Relaxed structures: Pnma ThS2(100) on Pm-3m BaSnO3(100)

1 cell of ThS2(100) on 2 of BaSnO3(100), with [010] along [010]; the film is strained by −3.8% and −4.4% in the plane and +3.9% along its normal. The learned potential PET-MAD placed the film on the substrate, for up to three pairs of terminations. DFT then relaxed up to 6 Å on each side of the interface, with the rest of the substrate held and the rest of the film rigid, and the same atoms of each slab alone.

The interface (10 Ba, 30 O, 28 S, 10 Sn and 14 Th atoms), relaxed in r2SCAN+rVV10:
92
Lattice="4.1233 0 0 0 8.2465 0 0 0 60.48" pbc="T T F"
Sn 2.06 2.06 6.648
O 4.122 2.059 6.629
O 2.064 4.122 6.629
Sn 2.06 6.184 6.648
O 4.122 6.182 6.629
O 2.064 8.245 6.629
Ba 4.122 4.12 8.62
Ba 4.122 8.243 8.62
O 2.062 2.061 8.674
O 2.062 6.184 8.674
O 0.001 2.061 10.73
Sn 2.062 2.06 10.736
O 2.064 4.122 10.731
O 0.001 6.184 10.73
Sn 2.062 6.183 10.736
O 2.064 8.245 10.731
Ba 0 0 12.79
O 2.062 2.062 12.79
Ba 0 4.123 12.79
O 2.062 6.185 12.79
O 2.062 0 14.852
O 0 2.062 14.852
Sn 2.062 2.062 14.852
O 2.062 4.123 14.852
O 0 6.185 14.852
Sn 2.062 6.185 14.852
Ba 0 0 16.913
O 2.062 2.062 16.913
Ba 0 4.123 16.913
O 2.062 6.185 16.913
O 2.062 0 18.975
O 0 2.062 18.975
Sn 2.062 2.062 18.975
O 2.062 4.123 18.975
O 0 6.185 18.975
Sn 2.062 6.185 18.975
O 2.062 2.048 21.028
Ba 0 4.124 21.016
O 2.062 6.187 21.033
Ba 0 8.237 21.023
Sn 2.062 2.05 23.094
O 0 2.054 23.073
O 2.062 4.114 23.058
O 0 6.184 23.083
Sn 2.062 6.18 23.112
O 2.062 8.236 23.1
Ba 0 4.11 25.01
Ba 0 0.031 25.088
O 2.062 2.048 25.121
O 2.062 6.13 25.146
S 0.005 2.441 27.922
S 2.066 7.551 28.08
Th 2.066 1.889 29.477
Th 0.005 6.421 29.614
S 2.066 4.612 30.022
S 2.067 7.883 31.247
S 0.005 2.351 31.679
S 0.005 5.643 32.342
Th 2.067 4.056 33.193
Th 0.005 8.198 33.369
S 2.067 1.537 34.156
S 2.066 6.502 34.895
S 0.006 3.778 35.429
S 0.005 0.497 36.163
Th 2.066 2.091 37.02
Th 0.006 6.212 37.079
S 2.069 4.621 37.94
S 2.067 7.901 38.67
S 0.005 2.379 39.206
S 0.006 5.662 39.946
Th 2.067 4.064 40.795
Th 0.004 8.19 40.863
S 2.067 1.537 41.712
S 2.066 6.502 42.451
S 0.006 3.778 42.985
S 0.005 0.497 43.719
Th 2.066 2.091 44.575
Th 0.006 6.212 44.635
S 2.069 4.621 45.496
S 2.067 7.901 46.225
S 0.005 2.379 46.761
S 0.006 5.662 47.501
Th 2.067 4.036 48.274
Th 0.005 8.214 48.437
S 2.067 1.521 49.36
S 2.067 6.52 49.85
S 0.006 3.73 50.43
S 0.006 0.432 51.609
Th 0.007 6.03 51.901
Th 2.067 2.394 52.245
S 2.069 5.376 53.425
S 0.004 2.746 53.911

The strained slab of Pnma ThS2(100) alone (28 S and 14 Th atoms), relaxed in r2SCAN+rVV10:
42
Lattice="4.1233 0 0 0 8.2465 0 0 0 40.32" pbc="T T F"
S 0.006 2.401 7.146
S 2.068 7.469 7.339
Th 2.068 1.856 8.691
Th 0.006 6.366 8.846
S 2.068 4.562 9.324
S 2.068 7.863 10.49
S 0.006 2.324 10.932
S 0.006 5.63 11.598
Th 2.068 4.032 12.414
Th 0.006 8.186 12.61
S 2.068 1.521 13.404
S 2.067 6.486 14.143
S 0.007 3.761 14.678
S 0.006 0.48 15.411
Th 2.067 2.074 16.268
Th 0.007 6.195 16.328
S 2.07 4.604 17.188
S 2.068 7.884 17.918
S 0.006 2.362 18.454
S 0.007 5.646 19.194
Th 2.068 4.048 20.043
Th 0.006 8.174 20.111
S 2.068 1.521 20.96
S 2.067 6.486 21.699
S 0.007 3.761 22.233
S 0.006 0.48 22.967
Th 2.067 2.074 23.823
Th 0.007 6.195 23.883
S 2.07 4.604 24.744
S 2.068 7.884 25.474
S 0.006 2.362 26.009
S 0.007 5.646 26.75
Th 2.068 4.019 27.522
Th 0.006 8.197 27.685
S 2.068 1.505 28.608
S 2.069 6.503 29.099
S 0.007 3.713 29.678
S 0.007 0.416 30.858
Th 0.008 6.013 31.15
Th 2.068 2.378 31.493
S 2.07 5.36 32.673
S 0.006 2.73 33.159

The interface (10 Ba, 30 O, 28 S, 10 Sn and 14 Th atoms), relaxed in r2SCAN+rVV10:
92
Lattice="4.1233 0 0 0 8.2465 0 0 0 60.48" pbc="T T F"
O 2.059 2.06 6.735
O 2.059 6.183 6.735
Ba 0.001 4.122 6.859
Ba 0.001 8.245 6.859
O 0 2.06 8.795
Sn 2.061 2.059 8.774
O 2.062 4.122 8.795
O 0 6.183 8.795
Sn 2.061 6.183 8.774
O 2.062 8.245 8.795
O 2.061 2.062 10.845
O 2.061 6.185 10.845
Ba 4.121 4.12 10.874
Ba 4.121 8.244 10.874
O 2.062 0 12.908
O 0 2.062 12.908
Sn 2.062 2.062 12.908
O 2.062 4.123 12.908
O 0 6.185 12.908
Sn 2.062 6.185 12.908
Ba 0 0 14.969
O 2.062 2.062 14.969
Ba 0 4.123 14.969
O 2.062 6.185 14.969
O 2.062 0 17.031
O 0 2.062 17.031
Sn 2.062 2.062 17.031
O 2.062 4.123 17.031
O 0 6.185 17.031
Sn 2.062 6.185 17.031
Ba 0 0 19.093
O 2.062 2.062 19.093
Ba 0 4.123 19.093
O 2.062 6.185 19.093
Sn 2.061 2.057 21.138
O 4.122 2.055 21.132
O 2.061 4.124 21.153
Sn 2.061 6.18 21.154
O 4.123 6.181 21.158
O 2.061 8.235 21.162
O 2.061 2.062 23.174
Ba 4.122 4.126 23.248
O 2.06 6.165 23.237
Ba 4.122 8.223 23.252
O 4.123 2.067 25.091
Sn 2.061 2.052 25.18
O 4.12 6.154 25.249
O 2.059 0.013 25.316
Sn 2.059 6.17 25.275
O 2.061 4.079 25.366
S 4.1 1.408 27.944
S 2.043 6.12 27.963
Th 2.038 0.455 29.319
Th 4.102 4.766 29.377
S 2.04 3.117 30.057
S 2.036 6.382 31.027
S 4.099 0.848 31.531
S 4.099 4.169 32.182
Th 2.037 2.573 33.035
Th 4.099 6.713 33.176
S 2.037 0.042 33.99
S 2.037 5.007 34.728
S 4.1 2.283 35.263
S 4.099 7.248 35.996
Th 2.037 0.596 36.853
Th 4.101 4.717 36.913
S 2.04 3.126 37.773
S 2.038 6.406 38.503
S 4.099 0.884 39.039
S 4.1 4.167 39.779
Th 2.038 2.57 40.629
Th 4.099 6.695 40.697
S 2.037 0.042 41.545
S 2.037 5.007 42.284
S 4.1 2.283 42.818
S 4.099 7.248 43.552
Th 2.037 0.596 44.408
Th 4.101 4.717 44.468
S 2.04 3.126 45.329
S 2.038 6.406 46.059
S 4.099 0.884 46.595
S 4.1 4.167 47.335
Th 2.038 2.541 48.107
Th 4.099 6.719 48.27
S 2.038 0.026 49.194
S 2.038 5.025 49.684
S 4.1 2.235 50.264
S 4.101 7.184 51.443
Th 4.101 4.535 51.735
Th 2.038 0.9 52.078
S 2.04 3.881 53.258
S 4.098 1.251 53.745
